Relaxed crystal structures

Sn(TeO3)2 (P-3), relaxed in r2SCAN:
{"group": "P-3", "cell": {"a": 5.242, "c": 6.633}, "sites": [["Sn", "1a", 0, 0, 0], ["Te", "2d", "1/3", "2/3", 0.3026], ["O", "6g", 0.2985, 0.3304, 0.1823]]}

BaSnAs2O6 (R-3m), relaxed in r2SCAN:
{"group": "R-3m", "cell": {"a": 5.515, "c": 17.357}, "sites": [["Ba", "3a", 0, 0, 0], ["Sn", "3b", 0, 0, 0.5], ["As", "6c", 0, 0, 0.1939], ["O", "18h", 0.1632, 0.8368, 0.2416]]}

SrSnAs2O6 (R-3), relaxed in r2SCAN:
{"group": "R-3", "cell": {"a": 5.486, "c": 16.626}, "sites": [["Sr", "3a", 0, 0, 0], ["Sn", "3b", 0, 0, 0.5], ["As", "6c", 0, 0, 0.1943], ["O", "18f", 0.118, 0.3254, 0.2439]]}

SnB2O5 (C2), relaxed in r2SCAN:
{"group": "C2", "cell": {"a": 6.495, "b": 7.31, "c": 6.53, "beta": 122.45}, "sites": [["Sn", "2a", 0, 0, 0], ["B", "4c", 0.4468, 0.2309, 0.288], ["O", "4c", 0.2652, 0.1674, 0.0662], ["O", "4c", 0.5841, 0.3767, 0.2991], ["O", "2b", 0, 0.65, 0.5]]}

BaSnAs2O6 (R-3m), relaxed in PBEsol:
{"group": "R-3m", "cell": {"a": 5.502, "c": 17.235}, "sites": [["Ba", "3a", 0, 0, 0], ["Sn", "3b", 0, 0, 0.5], ["As", "6c", 0, 0, 0.1934], ["O", "18h", 0.1634, 0.8366, 0.2429]]}
